Relaxed surfaces of Cs2PtTe3 (P21/m)

Miller indices refer to the conventional cell with roughly a = 7.2 Å, b = 8.9 Å, c = 7.6 Å, beta = 100.9°. A slab's termination, or an adsorbate's site, needn't be the most stable one. Unless it was free, the lattice is the bulk crystal's, which may come from another functional.

A (100) slab (8 Cs, 4 Pt and 12 Te atoms), relaxed in r2SCAN+rVV10:
24
Lattice="7.5724 0 0 0 8.9304 0 0 0 27.6404" pbc="T T F"
Cs 1.834 2.233 8.113
Te 5.741 0.811 8.572
Te 5.741 3.654 8.572
Cs 3.37 6.698 8.757
Te 7.241 6.698 8.805
Pt 7.545 4.477 10.235
Pt 7.545 8.918 10.235
Te 0.341 2.233 11.599
Cs 4.247 2.233 11.953
Te 1.745 5.274 11.958
Te 1.745 8.122 11.958
Cs 5.594 6.698 12.36
Cs 0.606 2.233 15.281
Te 4.455 0.809 15.683
Te 4.455 3.657 15.683
Cs 1.953 6.698 15.687
Te 5.86 6.698 16.041
Pt 6.228 0.012 17.405
Pt 6.228 4.453 17.405
Te 6.532 2.233 18.835
Cs 2.83 2.233 18.883
Te 0.459 5.276 19.068
Te 0.459 8.119 19.068
Cs 4.366 6.698 19.527

A (001) slab (8 Cs, 4 Pt and 12 Te atoms), relaxed in r2SCAN+rVV10:
24
Lattice="7.2433 0 0 0 8.9304 0 0 0 29.7549" pbc="T T F"
Cs 2.311 6.698 8.314
Te 6.007 5.269 9.034
Te 6.007 8.127 9.034
Cs 2.423 2.233 9.711
Te 5.988 2.233 10.513
Pt 0.007 0.005 11.164
Pt 0.007 4.46 11.164
Te 1.28 6.698 11.784
Cs 4.841 6.698 12.72
Te 1.332 0.807 13.245
Te 1.332 3.658 13.245
Cs 4.98 2.233 14.07
Cs 0.829 6.698 15.685
Te 4.477 5.272 16.51
Te 4.477 8.123 16.51
Cs 0.968 2.233 17.035
Te 4.529 2.233 17.97
Pt 5.802 4.47 18.591
Pt 5.802 8.925 18.591
Te 7.064 6.698 19.242
Cs 3.386 6.698 20.044
Te 7.045 0.804 20.721
Te 7.045 3.661 20.721
Cs 3.498 2.233 21.441

A (10-1) slab (8 Cs, 4 Pt and 12 Te atoms), relaxed in r2SCAN+rVV10:
24
Lattice="8.9304 0 0 0 9.4354 0 0 0 27.8362" pbc="T T F"
Cs 2.233 5.486 8.467
Cs 2.233 0.737 9.327
Te 6.698 6.238 10.264
Te 5.283 2.566 10.632
Te 8.113 2.566 10.632
Pt 4.478 4.979 11.034
Pt 8.918 4.979 11.034
Te 0.795 7.402 11.46
Te 3.671 7.402 11.46
Te 2.233 3.694 11.707
Cs 6.698 9.167 13.022
Cs 6.698 4.724 13.807
Cs 2.233 0.769 14.029
Cs 2.233 5.761 14.814
Te 6.698 1.799 16.13
Te 5.26 7.526 16.376
Te 8.136 7.526 16.376
Pt 0.013 0.514 16.802
Pt 4.452 0.514 16.802
Te 0.818 2.927 17.204
Te 3.648 2.927 17.204
Te 2.233 8.69 17.573
Cs 6.698 4.755 18.51
Cs 6.698 0.006 19.369

A (10-2) slab (12 Cs, 6 Pt and 18 Te atoms), relaxed in r2SCAN+rVV10 with the first 12 atoms held:
36
Lattice="8.9304 0 0 0 15.0215 0 0 0 28.6809" pbc="T T F"
Te 5.274 8.975 13.209
Te 8.122 8.975 13.209
Cs 6.698 1.114 13.32
Cs 6.698 5.366 14.224
Te 6.698 12.569 14.186
Pt 0 11.162 14.34
Pt 4.465 11.162 14.34
Cs 2.233 1.936 14.457
Te 2.233 9.754 14.495
Cs 2.233 6.188 15.361
Te 0.808 13.349 15.472
Te 3.657 13.349 15.472
Cs 2.233 3.316 8.329
Te 5.274 0.116 9.69
Te 8.121 0.116 9.69
Te 6.698 3.742 10.473
Cs 6.698 11.709 10.693
Pt 4.479 2.311 10.81
Pt 8.917 2.311 10.81
Te 2.233 0.903 10.981
Cs 2.233 7.844 11.104
Te 0.785 4.52 11.891
Te 3.68 4.52 11.891
Cs 2.233 12.534 11.873
Te 5.25 2.782 16.789
Te 8.145 2.782 16.789
Cs 6.698 9.789 16.808
Cs 6.698 14.48 17.577
Te 6.698 6.399 17.7
Pt 0.013 4.991 17.871
Pt 4.452 4.991 17.871
Cs 2.233 10.614 17.988
Te 2.233 3.56 18.207
Te 0.809 7.186 18.991
Te 3.656 7.186 18.991
Cs 6.698 3.986 20.352

A (010) slab (16 Cs, 8 Pt and 24 Te atoms), relaxed in r2SCAN+rVV10 with the first 30 atoms held:
48
Lattice="7.5724 0 0 2.744 14.2244 0 0 0 34.2408" pbc="T T F"
Cs 2.005 2.074 12.655
Cs 5.599 5.451 12.655
Te 1.679 5.73 12.655
Cs 3.377 9.186 12.655
Cs 6.971 12.563 12.655
Te 3.051 12.842 12.655
Te 5.798 1.707 14.079
Te 7.17 8.819 14.079
Pt 0 0 14.888
Pt 1.372 7.112 14.888
Te 3.147 5.405 15.696
Te 4.519 12.517 15.696
Te 7.266 1.383 17.12
Cs 3.345 1.661 17.12
Cs 6.939 5.038 17.12
Te 8.638 8.495 17.12
Cs 4.717 8.773 17.12
Cs 8.311 12.15 17.12
Te 3.147 5.405 18.545
Te 4.519 12.517 18.545
Pt 0 0 19.353
Pt 1.372 7.112 19.353
Te 5.798 1.707 20.161
Te 7.17 8.819 20.161
Cs 2.005 2.074 21.586
Cs 5.599 5.451 21.586
Te 1.679 5.73 21.586
Cs 3.377 9.186 21.586
Cs 6.971 12.563 21.586
Te 3.051 12.842 21.586
Te 8.73 7.28 7.857
Cs 4.642 8.778 8.338
Cs 3.142 1.526 8.48
Te 4.079 12.58 8.925
Te 2.789 5.454 9.11
Pt 8.776 7.043 10.478
Pt 2.723 14.037 10.453
Te 5.907 1.647 11.209
Te 7.202 8.899 11.239
Te 5.745 1.707 23.014
Te 7.221 8.716 23.024
Pt 7.544 0.033 23.73
Pt 1.597 7.144 23.699
Te 4.609 12.912 24.989
Te 3.416 6.136 25.093
Cs 7.4 4.54 25.388
Cs 8.652 11.528 25.484
Te 0.321 0.557 26.287

A (010) slab (16 Cs, 8 Pt and 24 Te atoms), relaxed in r2SCAN+rVV10 with the first 30 atoms held:
48
Lattice="7.2433 0 0 -2.8687 14.8705 0 0 0 34.2408" pbc="T T F"
Te 1.299 0.563 12.655
Cs 4.827 1.576 12.655
Cs 0.83 4.465 12.655
Te -0.135 7.998 12.655
Cs 3.393 9.011 12.655
Cs -0.604 11.901 12.655
Te 4.469 5.369 14.079
Te 3.034 12.805 14.079
Pt 0 0 14.888
Pt -1.434 7.435 14.888
Te 1.34 2.066 15.696
Te -0.094 9.501 15.696
Cs 4.979 2.97 17.12
Cs 0.982 5.86 17.12
Te 4.51 6.872 17.12
Cs 3.544 10.405 17.12
Cs -0.452 13.295 17.12
Te 3.075 14.308 17.12
Te 1.34 2.066 18.545
Te -0.094 9.501 18.545
Pt 0 0 19.353
Pt -1.434 7.435 19.353
Te 4.469 5.369 20.161
Te 3.034 12.805 20.161
Te 1.299 0.563 21.586
Cs 4.827 1.576 21.586
Cs 0.83 4.465 21.586
Te -0.135 7.998 21.586
Cs 3.393 9.011 21.586
Cs -0.604 11.901 21.586
Te 5.417 7.511 7.857
Cs 3.617 10.891 8.209
Cs 1.496 5.748 8.725
Te -0.216 9.366 9.133
Te 0.537 2.208 9.375
Pt -1.389 7.403 10.466
Pt 7.171 0.111 10.574
Te 4.488 5.38 11.226
Te 3.081 12.804 11.25
Te 4.515 5.368 22.991
Te 3.054 12.815 23.015
Pt 5.737 7.547 23.667
Pt -2.823 14.839 23.775
Te -0.898 9.643 24.866
Te 1.219 1.931 25.108
Cs 0.062 13.183 25.516
Cs 5.051 3.455 26.032
Te 6.851 0.075 26.384

A (100) slab (12 Cs, 6 Pt and 18 Te atoms), relaxed in r2SCAN+rVV10 with the first 12 atoms held:
36
Lattice="7.5724 0 0 0 8.9304 0 0 0 34.7526" pbc="T T F"
Cs 0.633 2.233 15.302
Te 4.426 0.808 15.669
Te 4.426 3.657 15.669
Cs 1.973 6.698 15.715
Te 5.894 6.698 15.994
Pt 6.2 0 17.376
Pt 6.2 4.465 17.376
Te 6.507 2.233 18.759
Cs 2.855 2.233 19.037
Te 0.403 5.274 19.084
Te 0.403 8.122 19.084
Cs 4.195 6.698 19.45
Cs 1.847 2.233 8.123
Te 5.757 0.811 8.574
Te 5.757 3.654 8.574
Cs 3.385 6.698 8.765
Te 7.26 6.698 8.809
Pt 7.557 4.477 10.242
Pt 7.557 8.919 10.242
Te 0.343 2.233 11.611
Cs 4.25 2.233 11.946
Te 1.753 5.274 11.97
Te 1.753 8.122 11.97
Cs 5.593 6.698 12.339
Cs 6.808 2.233 22.413
Te 3.076 0.809 22.783
Te 3.076 3.656 22.783
Cs 0.579 6.698 22.807
Te 4.486 6.698 23.141
Pt 4.844 0.011 24.51
Pt 4.844 4.454 24.51
Te 5.141 2.233 25.943
Cs 1.443 2.233 25.988
Te 6.644 5.276 26.179
Te 6.644 8.119 26.179
Cs 2.982 6.698 26.629
